Relaxed structures from a DFT study of the Al vacancy at the threading edge (a-type) dislocation in AlN (P63mc)

They can include metastable forms and reference structures, such as a clean host or a free molecule. Learned potentials proposed many of the starting structures, and made any amorphous part.

The defect in the dipole's cell (Al339N340, charge -2, net moment 1 μB), relaxed in r2SCAN:
679
Lattice="26.4386 0 -0.0002 1.6211 26.9622 -0.0001 0 0 9.9566" pbc="T T T"
Al 20.287 21.96 0.006
N 11.903 8.876 1.843
N 9.054 9.11 1.823
N 22.327 16.322 1.818
N 25.138 16.331 1.819
N 21.169 19.22 1.802
N 26.306 19.213 1.795
N 23.753 21.798 1.838
N 18.851 0.237 1.89
N 22.115 0.158 1.889
N 25.38 0.191 1.891
N 2.247 0.317 1.892
N 15.545 0.411 1.891
N 5.577 0.478 1.891
N 12.221 0.61 1.895
N 8.913 0.684 1.899
N 20.521 2.84 1.889
N 23.738 2.813 1.889
N 0.535 2.869 1.892
N 17.282 2.948 1.891
N 3.812 2.999 1.895
N 13.99 3.129 1.895
N 7.148 3.201 1.889
N 10.617 3.365 1.905
N 22.157 5.485 1.886
N 25.31 5.494 1.887
N 2.031 5.585 1.89
N 19.001 5.558 1.888
N 15.826 5.705 1.893
N 5.198 5.753 1.882
N 12.608 5.939 1.9
N 9.44 6.439 1.887
N 20.687 8.217 1.879
N 23.734 8.171 1.879
N 26.783 8.229 1.88
N 3.364 8.38 1.883
N 17.676 8.357 1.879
N 6.325 8.571 1.878
N 14.726 8.563 1.875
N 22.242 10.889 1.869
N 25.227 10.892 1.869
N 1.75 11.04 1.874
N 19.284 11.029 1.872
N 16.361 11.242 1.875
N 4.678 11.256 1.877
N 13.471 11.487 1.866
N 7.528 11.592 1.862
N 10.549 11.68 1.853
N 23.734 13.559 1.855
N 20.81 13.685 1.858
N 26.658 13.69 1.859
N 3.13 13.933 1.873
N 17.904 13.926 1.872
N 14.988 14.142 1.871
N 6.032 14.192 1.871
N 9.024 14.318 1.869
N 12.04 14.306 1.868
N 1.574 16.593 1.868
N 19.457 16.599 1.869
N 4.5 16.825 1.871
N 16.527 16.807 1.871
N 7.497 16.966 1.874
N 10.53 17.009 1.874
N 13.554 16.956 1.873
N 2.835 19.443 1.862
N 18.19 19.453 1.859
N 5.886 19.589 1.874
N 15.158 19.595 1.873
N 8.98 19.67 1.878
N 12.08 19.672 1.877
N 27.197 21.915 1.896
N 20.214 21.957 1.883
N 4.077 22.124 1.883
N 16.949 22.163 1.88
N 7.326 22.269 1.884
N 10.535 22.328 1.884
N 13.732 22.293 1.883
N 22.074 24.483 1.891
N 25.385 24.47 1.893
N 2.284 24.611 1.891
N 18.737 24.672 1.889
N 5.609 24.783 1.888
N 8.91 24.939 1.89
N 15.431 24.862 1.887
N 12.163 24.972 1.89
Al 1.414 18.401 2.439
Al 19.615 18.416 2.437
Al 2.46 21.203 2.448
Al 18.558 21.224 2.443
Al 23.726 23.572 2.441
Al 20.371 23.706 2.449
Al 18.883 2.033 2.469
Al 22.123 1.954 2.469
Al 25.362 1.984 2.471
Al 2.192 2.103 2.474
Al 5.495 2.249 2.48
Al 15.603 2.204 2.47
Al 12.268 2.42 2.469
Al 8.914 2.511 2.473
Al 20.562 4.633 2.473
Al 23.734 4.606 2.474
Al 0.47 4.661 2.477
Al 17.378 4.742 2.473
Al 3.644 4.785 2.483
Al 14.153 4.924 2.472
Al 10.823 5.195 2.467
Al 22.197 7.279 2.476
Al 25.274 7.288 2.477
Al 1.9 7.381 2.482
Al 19.137 7.353 2.477
Al 4.923 7.541 2.49
Al 16.119 7.499 2.478
Al 13.171 7.707 2.477
Al 7.924 7.82 2.493
Al 10.4 8.051 2.455
Al 20.726 10.01 2.475
Al 23.735 9.961 2.474
Al 26.746 10.022 2.477
Al 3.279 10.18 2.478
Al 17.759 10.158 2.475
Al 6.221 10.399 2.473
Al 14.833 10.366 2.473
Al 11.949 10.638 2.47
Al 9.062 10.798 2.47
Al 22.241 12.672 2.47
Al 25.228 12.675 2.47
Al 1.737 12.838 2.471
Al 19.296 12.827 2.469
Al 16.384 13.049 2.471
Al 4.657 13.067 2.472
Al 13.47 13.271 2.473
Al 7.554 13.35 2.477
Al 10.533 13.428 2.476
Al 23.735 15.328 2.451
Al 20.821 15.474 2.458
Al 26.644 15.479 2.458
Al 3.1 15.74 2.471
Al 17.936 15.735 2.47
Al 15.005 15.936 2.471
Al 6.029 15.975 2.474
Al 9.022 16.092 2.475
Al 12.033 16.08 2.474
Al 22.374 18.046 2.503
Al 25.082 18.067 2.498
Al 4.391 18.617 2.465
Al 16.643 18.606 2.462
Al 13.605 18.742 2.468
Al 7.448 18.751 2.469
Al 10.531 18.793 2.47
Al 22.231 20.695 2.504
Al 25.362 20.766 2.482
Al 5.731 21.369 2.461
Al 15.315 21.379 2.459
Al 8.942 21.455 2.466
Al 12.127 21.458 2.465
Al 27.075 23.684 2.454
Al 3.978 23.9 2.461
Al 17.052 23.946 2.457
Al 7.286 24.056 2.465
Al 10.542 24.119 2.466
Al 13.779 24.085 2.464
Al 22.091 26.284 2.462
Al 25.37 26.268 2.464
Al 2.234 26.394 2.468
Al 18.789 26.456 2.465
Al 5.558 26.564 2.47
Al 8.901 26.738 2.468
Al 15.472 26.657 2.465
Al 12.178 26.777 2.466
Al 6.675 4.848 2.576
N 23.726 19.314 2.736
N 10.448 8.02 4.317
N 11.95 10.619 4.346
N 9.07 10.775 4.325
N 23.734 15.262 4.322
N 20.763 15.383 4.334
N 26.706 15.386 4.333
N 22.201 17.872 4.338
N 25.262 17.874 4.33
N 1.483 18.377 4.335
N 19.546 18.384 4.334
N 22.124 1.978 4.379
N 25.365 2.01 4.379
N 2.198 2.135 4.381
N 18.881 2.057 4.379
N 15.6 2.231 4.381
N 5.51 2.294 4.385
N 12.263 2.45 4.389
N 8.908 2.545 4.395
N 20.564 4.644 4.375
N 23.735 4.617 4.375
N 0.472 4.674 4.377
N 3.654 4.804 4.379
N 17.383 4.752 4.377
N 14.163 4.934 4.38
N 6.805 4.962 4.355
N 10.836 5.2 4.389
N 19.141 7.343 4.368
N 22.198 7.274 4.368
N 25.275 7.283 4.369
N 1.9 7.371 4.371
N 4.912 7.522 4.368
N 16.134 7.48 4.365
N 7.894 7.73 4.367
N 13.205 7.678 4.359
N 23.736 9.942 4.362
N 20.718 9.987 4.362
N 26.756 9.999 4.363
N 17.746 10.129 4.363
N 3.293 10.152 4.365
N 14.825 10.34 4.364
N 6.231 10.364 4.369
N 22.23 12.634 4.352
N 25.241 12.638 4.352
N 1.772 12.79 4.357
N 19.263 12.779 4.356
N 4.681 13.037 4.366
N 16.362 13.019 4.363
N 7.571 13.328 4.354
N 13.455 13.25 4.359
N 10.529 13.41 4.35
N 3.129 15.71 4.361
N 17.908 15.703 4.359
N 14.986 15.915 4.362
N 6.049 15.956 4.362
N 9.028 16.081 4.361
N 12.025 16.067 4.36
N 4.423 18.606 4.362
N 16.611 18.591 4.361
N 7.46 18.748 4.367
N 13.592 18.736 4.366
N 10.53 18.792 4.367
N 21.901 20.929 4.429
N 25.581 20.926 4.43
N 2.492 21.218 4.378
N 18.532 21.228 4.377
N 5.742 21.386 4.375
N 15.308 21.39 4.373
N 8.946 21.469 4.374
N 12.125 21.469 4.373
N 23.727 23.583 4.381
N 20.367 23.776 4.371
N 27.089 23.752 4.374
N 3.99 23.939 4.376
N 17.04 23.979 4.374
N 7.293 24.087 4.378
N 10.543 24.142 4.377
N 13.773 24.109 4.376
N 22.092 26.318 4.379
N 25.371 26.3 4.38
N 2.243 26.436 4.38
N 18.782 26.492 4.379
N 5.567 26.604 4.38
N 15.463 26.689 4.381
N 8.905 26.771 4.384
N 12.173 26.805 4.383
Al 23.733 18.802 4.674
Al 7.145 3.257 4.947
Al 5.221 5.752 4.943
Al 12.634 5.946 4.943
Al 9.476 6.511 4.928
Al 9.071 9.062 4.94
Al 1.571 16.581 4.942
Al 19.461 16.585 4.94
Al 27.182 21.945 4.943
Al 20.283 21.961 4.924
Al 22.076 24.487 4.946
Al 25.381 24.471 4.949
Al 18.751 24.678 4.949
Al 18.852 0.248 4.953
Al 22.114 0.169 4.954
Al 25.377 0.204 4.955
Al 2.243 0.341 4.957
Al 15.549 0.428 4.955
Al 5.575 0.51 4.956
Al 12.224 0.629 4.954
Al 8.916 0.702 4.955
Al 20.522 2.849 4.957
Al 23.737 2.823 4.958
Al 0.531 2.884 4.958
Al 3.808 3.02 4.954
Al 17.287 2.96 4.956
Al 13.997 3.146 4.954
Al 10.624 3.384 4.952
Al 22.158 5.489 4.96
Al 25.308 5.5 4.961
Al 2.027 5.59 4.959
Al 19.008 5.56 4.958
Al 15.84 5.706 4.953
Al 20.688 8.21 4.963
Al 23.734 8.168 4.963
Al 26.783 8.224 4.964
Al 17.679 8.342 4.962
Al 3.364 8.37 4.966
Al 6.337 8.544 4.961
Al 14.737 8.542 4.962
Al 11.911 8.855 4.952
Al 22.238 10.876 4.964
Al 25.232 10.88 4.964
Al 1.763 11.02 4.965
Al 19.272 11.007 4.963
Al 4.69 11.237 4.963
Al 16.354 11.223 4.961
Al 13.463 11.47 4.96
Al 7.548 11.564 4.962
Al 10.544 11.657 4.959
Al 23.734 13.533 4.958
Al 20.785 13.644 4.962
Al 26.685 13.648 4.962
Al 3.141 13.916 4.958
Al 17.894 13.908 4.956
Al 14.978 14.125 4.961
Al 6.048 14.174 4.964
Al 9.028 14.307 4.962
Al 12.032 14.292 4.962
Al 22.283 16.202 4.977
Al 25.184 16.204 4.973
Al 4.506 16.814 4.962
Al 16.525 16.795 4.959
Al 13.551 16.947 4.963
Al 7.499 16.96 4.964
Al 10.53 17.005 4.963
Al 21.126 19.182 4.999
Al 26.341 19.176 4.998
Al 2.838 19.436 4.963
Al 18.19 19.443 4.96
Al 5.885 19.592 4.963
Al 15.16 19.593 4.961
Al 8.98 19.674 4.963
Al 12.081 19.674 4.962
Al 23.728 21.752 5.034
Al 4.065 22.145 4.956
Al 16.971 22.176 4.952
Al 7.322 22.285 4.959
Al 10.537 22.341 4.959
Al 13.74 22.305 4.957
Al 2.275 24.63 4.953
Al 5.604 24.808 4.957
Al 15.439 24.877 4.954
Al 8.912 24.958 4.957
Al 12.166 24.988 4.956
N 23.738 19.002 6.505
N 11.903 8.876 6.821
N 9.054 9.11 6.801
N 22.241 10.886 6.847
N 25.228 10.889 6.848
N 13.47 11.487 6.844
N 7.528 11.591 6.84
N 10.549 11.679 6.832
N 23.734 13.551 6.829
N 20.801 13.675 6.843
N 26.669 13.676 6.843
N 17.901 13.922 6.849
N 14.986 14.141 6.85
N 6.034 14.191 6.849
N 9.025 14.318 6.847
N 12.039 14.306 6.846
N 22.305 16.273 6.82
N 25.164 16.268 6.816
N 1.583 16.588 6.836
N 19.449 16.593 6.836
N 4.507 16.825 6.85
N 16.521 16.806 6.849
N 18.171 19.445 6.85
N 20.255 21.964 6.841
N 18.85 0.237 6.868
N 22.115 0.159 6.868
N 25.382 0.192 6.869
N 2.248 0.318 6.87
N 15.545 0.409 6.869
N 5.577 0.478 6.869
N 12.221 0.61 6.873
N 8.914 0.684 6.877
N 20.521 2.839 6.867
N 23.739 2.813 6.868
N 0.535 2.869 6.87
N 17.282 2.947 6.869
N 3.813 2.999 6.874
N 13.99 3.128 6.873
N 7.148 3.201 6.867
N 10.617 3.364 6.883
N 22.156 5.485 6.865
N 25.31 5.493 6.866
N 2.031 5.585 6.868
N 19.001 5.557 6.867
N 15.826 5.705 6.871
N 5.199 5.752 6.86
N 12.608 5.939 6.878
N 9.44 6.439 6.866
N 20.687 8.215 6.857
N 23.734 8.17 6.857
N 26.784 8.227 6.859
N 3.365 8.378 6.861
N 17.675 8.355 6.858
N 6.325 8.57 6.856
N 14.726 8.562 6.853
N 1.753 11.035 6.853
N 19.281 11.024 6.852
N 16.36 11.24 6.853
N 4.68 11.254 6.856
N 3.134 13.928 6.851
N 7.499 16.966 6.852
N 10.53 17.01 6.852
N 13.552 16.956 6.851
N 26.4 19.244 6.855
N 21.069 19.256 6.856
N 2.857 19.437 6.852
N 5.895 19.59 6.856
N 15.151 19.595 6.854
N 8.982 19.67 6.857
N 12.078 19.672 6.857
N 23.728 21.797 6.917
N 27.206 21.943 6.851
N 4.079 22.127 6.861
N 16.957 22.164 6.858
N 7.327 22.27 6.863
N 10.536 22.329 6.863
N 13.734 22.294 6.862
N 22.072 24.489 6.865
N 25.389 24.472 6.867
N 2.287 24.614 6.866
N 18.74 24.666 6.863
N 5.61 24.784 6.866
N 8.911 24.939 6.868
N 15.433 24.861 6.866
N 12.164 24.972 6.869
Al 22.423 18.089 7.343
Al 25.046 18.08 7.341
Al 18.882 2.033 7.448
Al 22.123 1.955 7.448
Al 25.362 1.985 7.45
Al 15.603 2.203 7.448
Al 12.268 2.42 7.448
Al 10.823 5.194 7.446
Al 10.4 8.05 7.433
Al 11.949 10.637 7.449
Al 9.062 10.798 7.448
Al 22.241 12.67 7.448
Al 25.229 12.673 7.448
Al 16.381 13.047 7.449
Al 23.734 15.319 7.448
Al 3.106 15.737 7.444
Al 17.931 15.731 7.443
Al 15.001 15.935 7.45
Al 16.63 18.603 7.447
Al 13.601 18.741 7.449
Al 21.881 20.928 7.397
Al 25.568 20.908 7.393
Al 2.472 21.198 7.429
Al 18.553 21.213 7.422
Al 5.733 21.37 7.441
Al 15.317 21.379 7.439
Al 8.943 21.455 7.445
Al 12.128 21.458 7.445
Al 23.727 23.6 7.447
Al 20.369 23.735 7.435
Al 27.086 23.71 7.441
Al 3.98 23.902 7.442
Al 17.051 23.946 7.439
Al 7.286 24.057 7.444
Al 10.542 24.12 7.445
Al 13.78 24.085 7.443
Al 22.091 26.291 7.442
Al 25.372 26.272 7.443
Al 2.237 26.398 7.447
Al 18.789 26.456 7.443
Al 5.559 26.565 7.448
Al 8.901 26.738 7.447
Al 15.472 26.656 7.444
Al 12.178 26.777 7.445
Al 2.193 2.104 7.453
Al 5.496 2.249 7.458
Al 8.914 2.511 7.452
Al 20.562 4.633 7.452
Al 23.734 4.606 7.453
Al 0.47 4.661 7.455
Al 17.378 4.741 7.452
Al 3.644 4.785 7.461
Al 14.153 4.923 7.45
Al 22.196 7.278 7.455
Al 25.274 7.287 7.456
Al 1.901 7.38 7.46
Al 19.136 7.352 7.456
Al 4.924 7.54 7.469
Al 16.119 7.498 7.457
Al 13.171 7.707 7.455
Al 7.924 7.819 7.472
Al 20.725 10.008 7.454
Al 23.735 9.96 7.453
Al 26.747 10.02 7.456
Al 3.281 10.177 7.458
Al 17.757 10.156 7.454
Al 6.222 10.398 7.451
Al 14.832 10.366 7.451
Al 1.745 12.83 7.453
Al 19.29 12.821 7.452
Al 4.66 13.065 7.45
Al 7.555 13.35 7.455
Al 13.469 13.27 7.451
Al 10.533 13.427 7.454
Al 20.808 15.467 7.453
Al 26.661 15.466 7.452
Al 6.032 15.973 7.453
Al 9.023 16.092 7.453
Al 12.032 16.079 7.453
Al 1.447 18.38 7.464
Al 19.583 18.388 7.465
Al 4.405 18.613 7.45
Al 7.453 18.75 7.45
Al 10.531 18.793 7.45
Al 6.675 4.848 7.555
N 22.475 17.977 9.194
N 24.986 17.971 9.191
N 6.804 4.962 9.334
N 19.141 7.344 9.346
N 22.198 7.275 9.347
N 25.275 7.284 9.348
N 1.899 7.373 9.349
N 4.91 7.524 9.347
N 16.136 7.482 9.344
N 7.893 7.731 9.345
N 13.205 7.679 9.337
N 10.448 8.02 9.295
N 23.736 9.944 9.34
N 20.719 9.99 9.341
N 26.755 10.002 9.342
N 17.75 10.135 9.343
N 3.289 10.158 9.345
N 14.826 10.341 9.342
N 6.23 10.366 9.348
N 11.95 10.619 9.324
N 9.069 10.776 9.303
N 22.232 12.638 9.33
N 25.239 12.642 9.33
N 1.758 12.808 9.339
N 19.276 12.797 9.338
N 4.676 13.041 9.345
N 16.367 13.022 9.342
N 7.569 13.329 9.333
N 13.458 13.252 9.337
N 10.529 13.411 9.329
N 23.734 15.252 9.312
N 20.802 15.434 9.33
N 26.666 15.435 9.33
N 3.111 15.717 9.338
N 17.927 15.709 9.337
N 14.994 15.917 9.341
N 6.04 15.958 9.341
N 9.025 16.082 9.34
N 12.027 16.068 9.339
N 1.365 18.37 9.344
N 19.664 18.376 9.346
N 4.382 18.605 9.347
N 16.653 18.59 9.345
N 7.448 18.748 9.347
N 13.605 18.736 9.346
N 10.53 18.792 9.347
N 21.884 21.002 9.334
N 25.573 20.988 9.33
N 2.476 21.218 9.349
N 18.545 21.228 9.34
N 15.313 21.388 9.35
N 22.124 1.98 9.357
N 25.366 2.011 9.358
N 2.199 2.135 9.359
N 18.88 2.058 9.357
N 15.6 2.231 9.359
N 5.51 2.294 9.363
N 12.263 2.449 9.367
N 8.908 2.545 9.373
N 20.564 4.644 9.354
N 23.735 4.618 9.354
N 0.472 4.675 9.355
N 3.654 4.805 9.357
N 17.382 4.753 9.355
N 14.163 4.934 9.358
N 10.836 5.2 9.367
N 5.736 21.384 9.353
N 8.944 21.468 9.352
N 12.126 21.468 9.351
N 23.727 23.619 9.359
N 20.363 23.779 9.352
N 27.091 23.753 9.358
N 3.987 23.936 9.355
N 17.042 23.976 9.353
N 7.292 24.084 9.357
N 10.543 24.14 9.355
N 13.774 24.107 9.355
N 22.089 26.322 9.358
N 25.373 26.304 9.358
N 2.244 26.435 9.358
N 18.781 26.492 9.356
N 5.567 26.603 9.359
N 15.463 26.688 9.359
N 8.905 26.77 9.362
N 12.174 26.804 9.361
Al 18.85 0.249 9.932
Al 22.114 0.169 9.933
Al 25.378 0.206 9.934
Al 2.243 0.34 9.936
Al 15.549 0.428 9.933
Al 5.574 0.509 9.935
Al 12.224 0.628 9.933
Al 8.916 0.702 9.933
Al 20.522 2.849 9.936
Al 23.738 2.824 9.937
Al 0.531 2.884 9.937
Al 3.808 3.02 9.932
Al 17.286 2.96 9.934
Al 13.997 3.146 9.932
Al 7.145 3.257 9.925
Al 10.624 3.384 9.931
Al 22.158 5.49 9.938
Al 25.308 5.5 9.939
Al 2.027 5.591 9.937
Al 19.008 5.561 9.936
Al 15.841 5.708 9.931
Al 5.22 5.753 9.921
Al 12.634 5.946 9.921
Al 9.476 6.511 9.907
Al 20.688 8.212 9.941
Al 23.734 8.17 9.941
Al 26.783 8.226 9.942
Al 17.681 8.346 9.941
Al 3.362 8.373 9.945
Al 6.336 8.545 9.94
Al 14.737 8.543 9.94
Al 11.912 8.855 9.93
Al 9.071 9.063 9.918
Al 22.238 10.88 9.941
Al 25.231 10.884 9.942
Al 1.758 11.03 9.943
Al 19.277 11.017 9.94
Al 4.688 11.239 9.942
Al 16.355 11.225 9.94
Al 13.463 11.471 9.939
Al 7.548 11.565 9.941
Al 10.544 11.658 9.937
Al 23.734 13.538 9.939
Al 20.804 13.674 9.935
Al 26.665 13.677 9.936
Al 3.136 13.921 9.938
Al 17.899 13.913 9.936
Al 14.981 14.126 9.94
Al 6.045 14.175 9.943
Al 9.028 14.308 9.941
Al 12.032 14.292 9.941
Al 22.344 16.308 9.898
Al 25.123 16.306 9.9
Al 1.552 16.586 9.937
Al 19.478 16.59 9.937
Al 4.493 16.813 9.942
Al 16.537 16.795 9.939
Al 13.556 16.946 9.942
Al 7.494 16.96 9.943
Al 10.53 17.005 9.942
Al 21.354 19.224 9.898
Al 26.109 19.211 9.891
Al 2.766 19.431 9.937
Al 18.26 19.44 9.933
Al 5.862 19.588 9.941
Al 15.184 19.59 9.938
Al 8.975 19.672 9.941
Al 12.087 19.672 9.94
Al 23.729 21.736 9.88
Al 4.055 22.137 9.935
Al 16.98 22.168 9.931
Al 7.319 22.282 9.937
Al 10.537 22.338 9.937
Al 13.744 22.302 9.935
Al 22.075 24.489 9.93
Al 25.38 24.475 9.933
Al 2.273 24.629 9.937
Al 18.752 24.677 9.935
Al 5.602 24.806 9.936
Al 15.44 24.875 9.933
Al 8.911 24.957 9.935
Al 12.167 24.986 9.934
Al 27.163 21.938 9.955
